Relaxed point defects in Sr4Tl2O7 (Cmcm)

Each is one defect in a periodic cell, named by the atoms that it adds and removes. Nearby atoms may have rearranged, and its site needn't be the most stable one. Unless it was free, the lattice is the bulk crystal's, which may come from another functional.

One interstitial Tl atom (O70Sr40Tl21, charge +2, atomic moments summing to 0.8 μB), loosely relaxed in r2SCAN:
131
Lattice="-8.579 -5.845 0 8.579 -5.845 0 0 0 20.9184" pbc="T T T"
Sr 5.125 -5.708 0.001
O -1.743 -9.894 0.599
O 3.427 -4.05 0.636
O -0.002 -4.048 0.562
O 1.682 -9.985 0.757
O -3.404 -4.129 0.766
Sr -1.638 -2.542 1.544
Sr -0.064 -8.411 1.576
Sr 3.414 -8.414 1.643
Sr -3.451 -8.47 1.651
Sr 1.702 -2.659 1.65
O -1.61 -6.669 2.233
O -0.074 -0.825 2.273
O 5.148 -6.755 2.418
O 1.717 -6.7 2.379
O -5.277 -6.615 2.375
Tl -7.103 -5.226 2.801
Tl -3.143 -5.183 2.783
Tl 0.068 -5.474 3.433
Tl 3.424 -5.535 3.4
Tl 6.79 -5.497 3.427
O -0.176 -9.773 3.647
O 1.76 -3.978 3.747
O 5.092 -3.978 3.73
O -5.538 -3.798 3.737
O -1.483 -3.814 3.657
Tl -4.965 -5.627 4.836
O -0.082 -6.724 5.222
Sr -1.735 -8.551 5.328
O 3.431 -6.706 5.274
O 6.905 -6.696 5.257
Sr -3.369 -2.575 5.32
Sr 0.057 -2.583 5.339
Sr 1.64 -8.434 5.387
O -6.738 -6.721 5.377
Sr 3.417 -2.966 5.412
O -3.504 -6.931 5.658
O -5.076 -4.183 6.636
O 0.002 -9.971 6.765
O 1.691 -4.153 6.786
O 5.152 -4.183 6.777
O -1.708 -4.122 6.756
Tl 0.001 -5.604 7.165
Tl 6.86 -5.607 7.235
Tl 3.435 -5.659 7.287
Tl -6.928 -5.599 7.428
Tl -3.326 -5.586 7.537
O 1.71 -7.024 7.979
O 5.162 -7.037 7.996
O -0.037 -1.152 8.047
O -1.628 -6.958 8.132
O -5.176 -6.918 8.187
Sr -3.43 -8.696 8.838
Sr 3.438 -8.732 8.775
Sr -0.012 -8.7 8.864
Sr -1.677 -2.856 8.858
Sr 1.712 -2.864 8.874
O 1.718 -10.313 9.575
O -3.416 -4.464 9.606
O 3.438 -4.441 9.627
O -1.721 -10.261 9.683
O 0.01 -4.379 9.776
Sr 1.722 -6.011 10.457
Sr 5.145 -6.011 10.462
Sr -0.018 -0.154 10.522
Sr -5.148 -6 10.563
Sr -1.674 -5.998 10.562
O 3.436 -7.722 11.014
O -3.426 -7.664 11.11
O 0.016 -7.673 11.133
O -1.719 -1.812 11.126
O 1.72 -1.801 11.147
Sr -1.718 -9.077 12.12
Sr 1.729 -9.051 12.127
Sr -3.43 -3.205 12.119
Sr 0.007 -3.231 12.123
Sr 3.439 -3.233 12.117
O 0.012 -10.804 12.848
O 1.731 -4.996 12.832
O 5.149 -4.99 12.829
O -1.722 -4.953 12.883
O -5.141 -4.944 12.877
Tl -6.862 -6.201 13.832
Tl 0.01 -6.207 13.844
Tl 6.865 -6.204 13.834
Tl -3.427 -6.194 13.853
Tl 3.437 -6.187 13.864
O -5.139 -7.71 14.165
O -1.709 -7.706 14.169
O 1.727 -7.711 14.174
O 5.136 -7.708 14.167
O -0.003 -1.855 14.173
O -6.861 -4.948 15.648
O 0.015 -4.94 15.647
O 6.844 -4.947 15.648
Sr -3.432 -9.018 15.735
Sr -0.004 -9.048 15.746
Sr 3.428 -9.027 15.723
O -3.44 -4.939 15.659
O 3.429 -4.922 15.654
Sr -1.715 -3.195 15.735
Sr 1.718 -3.168 15.735
O -5.151 -7.56 17.187
O 1.727 -7.575 17.184
O 5.122 -7.576 17.183
O -1.72 -7.55 17.177
O -0.009 -1.699 17.165
Tl 0.009 -6.08 17.547
Tl -6.869 -6.068 17.553
Tl -3.441 -6.068 17.554
Tl 3.426 -6.066 17.552
Tl 6.843 -6.08 17.556
O -0.001 -10.547 18.396
O 1.719 -4.754 18.434
O 5.135 -4.759 18.447
O -1.726 -4.707 18.391
O -5.152 -4.728 18.454
Sr 0.02 -2.997 19.236
Sr -1.749 -8.848 19.255
Sr 1.717 -8.834 19.259
Sr -3.442 -2.988 19.258
Sr 3.426 -3.005 19.281
O -1.743 -1.507 20.141
O 0.019 -7.37 20.153
O -3.438 -7.343 20.215
O 1.702 -1.492 20.189
O 3.427 -7.412 20.27
Sr -1.657 -5.726 20.734
Sr -0.061 -11.556 20.751
Sr -5.161 -5.753 20.824
Sr 1.721 -5.708 20.902

O in place of one Sr atom (O71Sr39Tl20, charge -2), loosely relaxed in r2SCAN:
130
Lattice="-8.579 -5.845 0 8.579 -5.845 0 0 0 20.9184" pbc="T T T"
Sr 5.061 -5.919 0.013
Sr -0.006 -11.598 0.104
Sr -1.691 -5.855 0.054
Sr 1.657 -5.929 0.074
O 1.944 -10.227 0.384
O 0.907 -9.18 0.518
O -3.452 -4.214 0.688
O -0.013 -4.199 0.654
O 3.409 -4.22 0.664
O -1.879 -10.369 1.014
Sr 3.172 -8.593 1.622
Sr 1.727 -2.772 1.62
Sr -1.765 -2.732 1.626
Sr -3.325 -8.615 1.707
O -5.207 -6.843 2.445
O 0.035 -1.073 2.402
O 5.06 -6.944 2.461
O -1.801 -6.732 2.465
O 1.765 -6.705 2.526
Tl 6.874 -5.484 3.128
Tl -3.469 -5.51 3.314
Tl -6.909 -5.63 3.448
Tl -0.024 -5.593 3.351
Tl 3.433 -5.531 3.389
O -5.163 -4.055 3.692
O -1.712 -4.01 3.721
O 0.045 -10.004 3.788
O 1.658 -3.98 3.751
O 5.056 -4.047 3.787
Sr -1.71 -8.54 5.126
Sr 1.679 -8.517 5.131
O 6.851 -6.697 5.109
Sr -3.445 -2.614 5.123
O -3.438 -6.757 5.211
Sr -0.028 -2.667 5.179
Sr 3.411 -2.671 5.248
O -6.87 -6.766 5.342
O -0.029 -6.755 5.265
O 3.398 -6.749 5.285
O -5.156 -4.052 6.718
O -1.73 -4.043 6.735
O -0.03 -9.876 6.758
O 1.71 -4.066 6.766
O 5.15 -4.034 6.779
Tl 6.858 -5.578 6.986
Tl -3.442 -5.563 7.054
Tl -0.01 -5.555 7.117
Tl 3.425 -5.557 7.128
Tl -6.88 -5.518 7.178
O 5.156 -6.817 8.042
O -5.134 -6.826 8.076
O -1.737 -6.81 8.072
O 1.699 -6.821 8.092
O -0.036 -0.971 8.056
Sr -0.026 -8.573 8.829
Sr 3.435 -8.579 8.803
Sr -1.729 -2.738 8.824
Sr 1.703 -2.729 8.828
Sr -3.429 -8.578 8.851
O 1.704 -10.068 9.715
O -3.443 -4.18 9.82
O -0.007 -4.19 9.79
O 3.431 -4.175 9.812
O -1.728 -9.995 9.873
Sr -5.159 -5.832 10.47
Sr -1.715 -5.827 10.463
Sr 1.71 -5.834 10.477
Sr 5.147 -5.832 10.464
Sr 8.559 -5.835 10.476
O -0.005 -7.48 11.141
O 3.427 -7.492 11.109
O -1.722 -1.638 11.13
O 1.707 -1.644 11.104
O -3.44 -7.421 11.27
Sr -1.71 -8.944 12.129
Sr 1.711 -8.948 12.068
Sr -3.435 -3.089 12.099
Sr -0.004 -3.078 12.101
Sr 3.407 -3.093 12.116
O 0.006 -10.694 12.922
O -5.18 -4.835 12.887
O -1.695 -4.846 12.874
O 1.702 -4.839 12.905
O 5.141 -4.847 12.898
Tl -3.438 -6.167 13.731
Tl -0.003 -6.13 13.845
Tl 3.427 -6.124 13.84
Tl -6.87 -6.113 13.918
Tl 6.859 -6.131 13.874
O 1.719 -7.644 14.131
O -5.177 -7.638 14.198
O -1.7 -7.637 14.212
O 5.146 -7.635 14.187
O -0.008 -1.805 14.203
O -3.435 -4.965 15.598
Sr -3.425 -9.039 15.737
Sr -0.012 -9.032 15.748
Sr 3.429 -9.041 15.671
O 6.865 -4.975 15.739
O 3.441 -4.949 15.694
O -6.874 -4.967 15.789
O -0.006 -4.998 15.757
Sr -1.722 -3.207 15.766
Sr 1.718 -3.204 15.771
O 1.788 -7.665 17.084
O -5.135 -7.668 17.217
O -1.826 -7.749 17.234
O 5.129 -7.65 17.211
O -0.009 -1.819 17.208
Tl -3.403 -6.135 17.484
Tl -0.006 -6.153 17.641
Tl 3.425 -6.143 17.594
Tl -6.854 -6.202 17.72
Tl 6.869 -6.168 17.669
O -1.794 -4.759 18.417
O -0.001 -10.698 18.524
O -5.091 -4.889 18.471
O 5.201 -4.852 18.539
O 1.808 -4.774 18.456
Sr 1.732 -8.929 19.164
Sr -3.452 -3.116 19.311
Sr 0.01 -3.123 19.301
Sr 3.497 -3.144 19.311
Sr -1.615 -8.965 19.414
O -0.017 -7.102 19.596
O 1.73 -1.574 20.101
O 3.376 -7.488 20.194
O -1.7 -1.588 20.166
O -3.327 -7.587 20.368
Sr -5.032 -5.952 20.872

O in place of one Sr atom (O71Sr39Tl20, charge -4), relaxed in r2SCAN:
130
Lattice="-8.579 -5.845 0 8.579 -5.845 0 0 0 20.9184" pbc="T T T"
Sr -1.73 -5.812 0.106
Sr 1.728 -5.812 0.101
O 1.715 -9.955 0.547
O -3.444 -4.103 0.453
O -0.002 -4.115 0.533
O 3.44 -4.105 0.454
O -1.717 -9.963 0.558
Sr -1.712 -2.711 1.522
Sr 1.709 -2.714 1.524
Sr 3.465 -8.653 1.646
Sr -3.468 -8.649 1.641
Sr 0 -8.528 1.67
O 5.202 -6.859 2.249
O -0.001 -0.914 2.221
O -5.208 -6.863 2.257
O -1.783 -6.962 2.402
O 1.782 -6.961 2.397
Tl -6.943 -5.592 3.347
Tl 6.933 -5.58 3.327
O -2.08 -4.235 3.33
O 2.076 -4.234 3.336
Tl -3.582 -5.769 3.39
Tl 3.577 -5.769 3.388
Tl 0 -5.39 3.606
O -5.267 -4.175 3.635
O 5.256 -4.168 3.637
O 0 -9.885 3.68
Sr -1.82 -8.602 5.226
Sr 1.829 -8.604 5.229
O -3.668 -6.978 5.231
O 3.677 -6.981 5.228
O 0.005 -6.924 5.232
O -6.907 -6.614 5.238
O 6.916 -6.607 5.219
O -0.005 -3.901 5.222
Sr -2.671 -2.855 5.231
Sr 2.708 -2.85 5.224
O 0.006 -9.884 6.78
Tl 0.009 -5.382 6.846
O -5.251 -4.171 6.822
O 5.266 -4.171 6.819
Tl -3.572 -5.768 7.072
Tl 3.584 -5.768 7.065
Tl -6.93 -5.583 7.127
Tl 6.944 -5.587 7.111
O -2.064 -4.235 7.131
O 2.083 -4.229 7.117
O -1.788 -6.963 8.064
O 1.787 -6.956 8.061
O -5.202 -6.858 8.209
O 5.21 -6.858 8.203
O 0.001 -0.912 8.237
Sr -3.465 -8.652 8.811
Sr 3.47 -8.647 8.813
Sr 0.001 -8.523 8.786
Sr -1.708 -2.708 8.939
Sr 1.713 -2.711 8.932
O -1.715 -9.952 9.91
O 1.718 -9.956 9.901
O 0.004 -4.111 9.927
O -3.439 -4.1 10.005
O 3.443 -4.1 10.004
Sr -1.726 -5.809 10.353
Sr 1.732 -5.809 10.356
Sr 0.002 -11.589 10.547
Sr -5.146 -5.782 10.531
Sr 5.152 -5.782 10.53
O -3.427 -7.33 11.344
O 0.003 -7.338 11.253
O 3.434 -7.338 11.328
O -1.704 -1.52 11.33
O 1.711 -1.52 11.327
Sr -1.705 -8.867 12.123
Sr 1.711 -8.867 12.119
Sr -3.434 -3.062 12.179
Sr 0.004 -3.091 12.162
Sr 3.44 -3.062 12.179
O -1.714 -4.796 12.937
O 1.722 -4.796 12.938
O 0.004 -10.601 12.954
O -5.167 -4.764 12.959
O 5.17 -4.766 12.958
Tl -6.862 -6.114 13.793
Tl -3.422 -6.126 13.777
Tl 0.002 -6.118 13.786
Tl 3.426 -6.122 13.784
Tl 6.867 -6.114 13.791
O -5.143 -7.598 14.235
O -1.702 -7.618 14.223
O 1.707 -7.618 14.218
O 5.144 -7.596 14.233
O 0.001 -1.764 14.219
Sr -3.422 -9.028 15.689
Sr 0.001 -9.018 15.687
Sr 3.424 -9.028 15.684
O -6.871 -4.942 15.689
O -3.428 -4.937 15.683
O -0.001 -4.928 15.689
O 3.427 -4.938 15.691
O 6.87 -4.943 15.686
Sr -1.717 -3.17 15.685
Sr 1.719 -3.17 15.688
O -5.143 -7.598 17.144
O 5.143 -7.599 17.142
O -1.709 -7.62 17.159
O 1.703 -7.619 17.153
O 0 -1.767 17.158
Tl -6.865 -6.115 17.582
Tl -3.425 -6.122 17.588
Tl -0.001 -6.12 17.589
Tl 3.423 -6.126 17.596
Tl 6.864 -6.115 17.581
O -0.001 -10.605 18.422
O -5.167 -4.77 18.418
O -1.719 -4.802 18.441
O 1.717 -4.8 18.441
O 5.169 -4.767 18.418
Sr -3.437 -3.066 19.197
Sr 0 -3.094 19.215
Sr 3.438 -3.065 19.199
Sr -1.709 -8.87 19.258
Sr 1.708 -8.87 19.253
O 3.431 -7.337 20.037
O -1.708 -1.525 20.05
O -3.431 -7.346 20.059
O -0.001 -7.343 20.125
O 1.708 -1.526 20.05
Sr 0.001 -11.593 20.827
Sr -5.15 -5.786 20.847
Sr 5.148 -5.786 20.844

O in place of one Sr atom (O71Sr39Tl20, charge +1, atomic moments summing to 0.9 μB), loosely relaxed in r2SCAN:
130
Lattice="-8.579 -5.845 0 8.579 -5.845 0 0 0 20.9184" pbc="T T T"
Sr -5.109 -5.979 0.004
Sr -1.691 -5.954 0.079
Sr 1.673 -5.964 0.077
O -0.004 -4.285 0.66
O -3.494 -4.341 0.837
O 3.457 -4.33 0.789
O -1.783 -10.401 0.925
O 1.432 -10.141 1.177
Sr -1.716 -2.833 1.635
Sr 1.721 -2.835 1.625
Sr -3.302 -8.642 1.686
O 0.426 -9.372 1.834
Sr 3.358 -8.581 1.762
O -5.126 -6.96 2.4
O 5.112 -6.972 2.399
O -1.736 -6.83 2.525
O 1.784 -6.778 2.53
O 0.048 -0.998 2.48
O 0.296 -9.742 3.198
Tl 6.787 -5.661 3.165
Tl -3.373 -5.518 3.287
Tl 3.443 -5.493 3.304
Tl 0.029 -5.615 3.371
Tl -6.692 -5.791 3.479
O -5.156 -4.157 3.744
O 5.239 -4.121 3.74
O -1.654 -4.038 3.752
O 1.731 -4.003 3.766
Sr -1.723 -8.389 5.114
O 6.915 -6.687 5.129
Sr 1.778 -8.397 5.174
O -3.468 -6.708 5.204
O 3.501 -6.688 5.21
Sr 0.014 -2.68 5.211
Sr -3.383 -2.628 5.221
O 0.022 -6.701 5.299
Sr 3.446 -2.683 5.266
O -6.852 -6.752 5.376
O 0.009 -9.822 6.485
O -5.12 -3.968 6.726
O 5.176 -3.978 6.737
O -1.717 -3.977 6.753
O 1.745 -4.015 6.766
Tl 6.87 -5.49 6.995
Tl -3.435 -5.513 7.061
Tl 3.441 -5.525 7.09
Tl 0.002 -5.479 7.169
Tl -6.849 -5.422 7.226
O -1.738 -6.757 8.038
O 1.735 -6.79 8.038
O 5.16 -6.779 7.992
O -0.037 -0.872 8.03
O -5.123 -6.761 8.064
Sr -0.029 -8.546 8.712
Sr -3.433 -8.521 8.826
Sr 3.455 -8.514 8.816
Sr -1.722 -2.664 8.836
Sr 1.718 -2.657 8.825
O 1.709 -10.058 9.576
O -0.002 -4.142 9.736
O -1.718 -9.968 9.769
O -3.43 -4.109 9.829
O 3.431 -4.112 9.804
Sr 1.704 -5.781 10.441
Sr 5.148 -5.771 10.422
Sr -0.014 -11.621 10.458
Sr -5.142 -5.774 10.466
Sr -1.703 -5.778 10.458
O 0.007 -7.476 10.993
O 1.71 -1.567 11.119
O 3.429 -7.388 11.194
O -1.716 -1.542 11.189
O -3.434 -7.352 11.265
Sr 1.691 -8.884 12.028
Sr -1.695 -8.882 12.057
Sr -3.426 -3.043 12.094
Sr 0.007 -3.034 12.082
Sr 3.415 -3.041 12.094
O 0.014 -10.63 12.905
O -5.183 -4.761 12.899
O -1.69 -4.774 12.923
O 1.685 -4.785 12.909
O 5.157 -4.788 12.863
Tl -3.437 -6.122 13.708
Tl 3.425 -6.115 13.704
Tl -6.874 -6.082 13.836
Tl 6.854 -6.112 13.761
Tl -0.004 -6.053 13.903
O -1.697 -7.589 14.149
O 1.682 -7.603 14.104
O -5.177 -7.584 14.187
O 5.141 -7.592 14.19
O -0.006 -1.768 14.194
Sr -3.436 -9.01 15.614
Sr -0.017 -8.998 15.606
Sr 3.416 -9.017 15.572
O -3.458 -4.952 15.645
O 3.426 -4.928 15.617
O -6.888 -4.935 15.747
O 6.859 -4.945 15.679
Sr -1.735 -3.191 15.685
Sr 1.705 -3.177 15.676
O -0.012 -4.972 15.844
O 1.776 -7.696 17.094
O -5.164 -7.671 17.238
O -1.814 -7.733 17.167
O 5.109 -7.668 17.24
O -0.029 -1.79 17.241
Tl 3.406 -6.124 17.442
Tl -3.443 -6.147 17.486
Tl 6.841 -6.141 17.521
Tl -6.876 -6.161 17.587
Tl -0.03 -6.231 17.701
O -1.82 -4.898 18.544
O 1.795 -4.903 18.54
O 5.162 -4.907 18.524
O -0.012 -10.717 18.604
O -5.2 -4.931 18.605
Sr 1.711 -8.934 19.115
Sr -1.745 -8.981 19.248
Sr -3.467 -3.187 19.304
Sr -0.01 -3.211 19.271
Sr 3.433 -3.175 19.313
O -0.013 -7.291 19.705
O -1.733 -1.756 20.288
O 1.703 -1.694 20.271
O 3.344 -7.693 20.389
O -3.422 -7.59 20.36
Sr 5.06 -5.994 20.856
Sr -0.065 -0.126 20.866

O in place of one Sr atom (O71Sr39Tl20, charge -1, atomic moments summing to 0.9 μB), loosely relaxed in r2SCAN:
130
Lattice="-8.579 -5.845 0 8.579 -5.845 0 0 0 20.9184" pbc="T T T"
Sr 8.528 -5.876 0.005
Sr -1.691 -5.863 0.065
Sr 1.676 -5.898 0.074
O 1.799 -10.151 0.519
O 0.782 -9.196 0.579
O -0.008 -4.195 0.639
O -3.486 -4.216 0.704
O 3.436 -4.21 0.663
O -1.805 -10.296 0.864
Sr -1.752 -2.763 1.641
Sr 1.732 -2.777 1.631
Sr -3.311 -8.604 1.694
Sr 3.267 -8.549 1.705
O 5.113 -6.896 2.43
O -5.213 -6.828 2.425
O 0.028 -1.053 2.362
O -1.796 -6.735 2.474
O 1.784 -6.7 2.513
Tl 6.899 -5.513 3.166
Tl -3.456 -5.519 3.346
Tl -0.01 -5.606 3.369
Tl 3.444 -5.518 3.401
Tl -6.901 -5.641 3.466
O -5.143 -4.065 3.722
O -1.695 -4.019 3.738
O 0.051 -10.008 3.752
O 5.102 -4.059 3.758
O 1.681 -3.982 3.757
Sr -1.7 -8.533 5.132
O 6.87 -6.718 5.131
Sr 1.689 -8.526 5.161
O -3.434 -6.762 5.225
Sr -0.013 -2.688 5.21
Sr -3.424 -2.635 5.19
O -6.864 -6.771 5.345
O -0.013 -6.756 5.276
O 3.416 -6.757 5.267
Sr 3.422 -2.673 5.266
O -0.025 -9.879 6.738
O -5.151 -4.055 6.733
O -1.727 -4.049 6.747
O 1.72 -4.069 6.768
O 5.152 -4.038 6.768
Tl 6.864 -5.574 6.998
Tl -3.44 -5.567 7.078
Tl -0.008 -5.555 7.141
Tl 3.426 -5.565 7.121
Tl -6.875 -5.518 7.198
O 5.154 -6.829 8.024
O -5.131 -6.833 8.079
O -1.737 -6.813 8.077
O 1.707 -6.828 8.081
O -0.031 -0.973 8.054
Sr -3.429 -8.583 8.845
Sr -0.026 -8.577 8.82
Sr 3.436 -8.579 8.813
Sr -1.727 -2.736 8.829
Sr 1.708 -2.729 8.833
O 1.705 -10.078 9.698
O -3.441 -4.183 9.818
O -0.006 -4.197 9.776
O 3.433 -4.173 9.815
O -1.728 -10.001 9.858
Sr -5.156 -5.832 10.473
Sr -1.712 -5.827 10.47
Sr 1.709 -5.834 10.472
Sr 5.146 -5.833 10.45
Sr 8.56 -5.836 10.472
O -0.004 -7.487 11.117
O 3.427 -7.482 11.127
O -1.722 -1.633 11.133
O 1.708 -1.638 11.112
O -3.438 -7.404 11.299
Sr -1.705 -8.941 12.116
Sr 1.704 -8.943 12.06
Sr -3.433 -3.088 12.093
Sr -0.003 -3.076 12.095
Sr 3.409 -3.092 12.115
O 0.008 -10.69 12.923
O 5.145 -4.851 12.881
O -5.181 -4.82 12.898
O -1.694 -4.834 12.893
O 1.694 -4.833 12.905
Tl -3.439 -6.164 13.718
Tl 3.425 -6.129 13.794
Tl 6.855 -6.133 13.846
Tl -6.872 -6.111 13.897
Tl -0.004 -6.114 13.866
O 1.714 -7.637 14.124
O -5.185 -7.629 14.198
O -1.698 -7.632 14.203
O 5.144 -7.633 14.186
O -0.014 -1.804 14.201
Sr 3.427 -9.043 15.63
O -3.442 -4.971 15.614
O 3.44 -4.923 15.648
Sr -3.425 -9.012 15.71
Sr -0.014 -9.027 15.706
O 6.855 -4.962 15.715
Sr -1.729 -3.208 15.736
Sr 1.709 -3.19 15.738
O -6.88 -4.963 15.781
O -0.007 -4.989 15.784
O 1.79 -7.658 17.076
O -5.134 -7.652 17.22
O -1.804 -7.73 17.226
O 5.107 -7.646 17.214
O -0.026 -1.803 17.212
Tl -3.418 -6.127 17.498
Tl 3.427 -6.112 17.511
Tl 6.858 -6.152 17.616
Tl -6.862 -6.19 17.689
Tl -0.016 -6.175 17.662
O -0.001 -10.689 18.536
O -5.136 -4.877 18.523
O 5.189 -4.862 18.522
O -1.803 -4.799 18.466
O 1.807 -4.807 18.468
Sr 1.727 -8.906 19.113
Sr 0.002 -3.153 19.277
Sr -3.464 -3.121 19.315
Sr 3.486 -3.137 19.305
Sr -1.649 -8.964 19.388
O 0.007 -7.149 19.639
O 1.723 -1.582 20.11
O -1.721 -1.635 20.186
O 3.35 -7.561 20.314
O -3.363 -7.548 20.355
Sr -5.061 -5.938 20.893
Sr 5.065 -5.92 20.916

O in place of one Sr atom (O71Sr39Tl20, charge -3, atomic moments summing to 0.8 μB), loosely relaxed in r2SCAN:
130
Lattice="-8.579 -5.845 0 8.579 -5.845 0 0 0 20.9184" pbc="T T T"
Sr -1.724 -5.808 0.059
Sr 1.719 -5.809 0.055
O -3.44 -4.116 0.526
O 3.433 -4.12 0.533
O -1.719 -9.982 0.583
O 1.717 -9.971 0.563
O -0.003 -4.124 0.587
Sr -3.443 -8.62 1.627
Sr 0.002 -8.562 1.648
Sr 3.438 -8.626 1.629
Sr -1.711 -2.727 1.611
Sr 1.704 -2.732 1.617
O -5.18 -6.863 2.325
O 5.169 -6.857 2.315
O -0.002 -0.9 2.253
O -1.725 -6.907 2.397
O 1.726 -6.906 2.389
Tl 6.907 -5.58 3.345
Tl -3.541 -5.709 3.381
Tl 3.522 -5.708 3.376
Tl -6.928 -5.598 3.372
Tl -0.012 -5.481 3.522
O -2.026 -4.203 3.499
O 1.998 -4.205 3.515
O -0.005 -9.895 3.696
O -5.238 -4.123 3.656
O 5.21 -4.116 3.661
Sr -1.777 -8.598 5.227
Sr 1.784 -8.599 5.229
O -3.563 -6.923 5.232
O 0.004 -6.903 5.23
O 3.572 -6.924 5.227
O -6.797 -6.646 5.241
O 6.806 -6.636 5.216
O -0.007 -3.949 5.225
Sr -3.078 -2.77 5.229
Sr 3.096 -2.775 5.227
O 0.008 -9.894 6.762
O -5.212 -4.119 6.799
O 5.235 -4.119 6.8
Tl 0.014 -5.477 6.934
O -1.997 -4.201 6.948
O 2.024 -4.202 6.955
Tl -3.52 -5.706 7.08
Tl 3.541 -5.708 7.077
Tl -6.906 -5.585 7.107
Tl 6.927 -5.593 7.087
O -5.167 -6.855 8.144
O -1.724 -6.903 8.069
O 1.73 -6.904 8.064
O 5.182 -6.859 8.135
O 0.004 -0.898 8.205
Sr -3.435 -8.622 8.828
Sr 0.002 -8.558 8.809
Sr 3.445 -8.619 8.828
Sr -1.702 -2.727 8.844
Sr 1.713 -2.725 8.844
O -1.715 -9.968 9.893
O 1.722 -9.976 9.879
O -3.431 -4.115 9.927
O 0.006 -4.12 9.871
O 3.442 -4.112 9.931
Sr -1.715 -5.805 10.402
Sr 1.727 -5.805 10.4
Sr 0.003 -11.621 10.524
Sr -5.146 -5.799 10.495
Sr 5.156 -5.799 10.492
O 0.006 -7.385 11.21
O -3.424 -7.363 11.288
O 3.435 -7.375 11.262
O -1.709 -1.543 11.271
O 1.718 -1.542 11.271
Sr -1.707 -8.886 12.12
Sr 1.718 -8.886 12.113
Sr -3.426 -3.068 12.134
Sr 0.005 -3.082 12.116
Sr 3.435 -3.067 12.137
O 0.005 -10.619 12.944
O -5.154 -4.785 12.932
O -1.707 -4.805 12.915
O 1.718 -4.807 12.916
O 5.16 -4.787 12.931
Tl -6.858 -6.115 13.795
Tl -3.422 -6.122 13.778
Tl 0.004 -6.113 13.795
Tl 3.429 -6.117 13.788
Tl 6.865 -6.115 13.792
O -5.143 -7.607 14.216
O -1.703 -7.612 14.214
O 1.712 -7.613 14.206
O 5.145 -7.605 14.211
O 0.002 -1.769 14.201
Sr -3.427 -9.022 15.69
Sr 0.001 -9.022 15.687
Sr 3.429 -9.02 15.683
O -6.863 -4.94 15.689
O -3.425 -4.934 15.681
O -0.001 -4.921 15.688
O 3.425 -4.936 15.692
O 6.863 -4.94 15.686
Sr -1.716 -3.161 15.684
Sr 1.719 -3.162 15.69
O -5.142 -7.607 17.166
O -1.712 -7.616 17.171
O 1.704 -7.614 17.163
O 5.144 -7.608 17.16
O 0 -1.77 17.175
Tl -6.863 -6.117 17.581
Tl -3.427 -6.117 17.582
Tl -0.002 -6.115 17.58
Tl 3.424 -6.122 17.595
Tl 6.86 -6.116 17.579
O -0.002 -10.622 18.432
O -5.155 -4.793 18.445
O 5.157 -4.788 18.445
O -1.715 -4.811 18.462
O 1.711 -4.808 18.462
Sr -3.431 -3.071 19.239
Sr 3.431 -3.07 19.244
Sr -1.714 -8.89 19.264
Sr 1.711 -8.889 19.255
Sr -0.001 -3.085 19.26
O -3.43 -7.384 20.126
O 3.428 -7.369 20.091
O -1.715 -1.546 20.107
O 1.712 -1.548 20.107
O -0.002 -7.39 20.167
Sr 0.001 -11.625 20.851
Sr -5.152 -5.804 20.884
Sr 5.148 -5.803 20.88
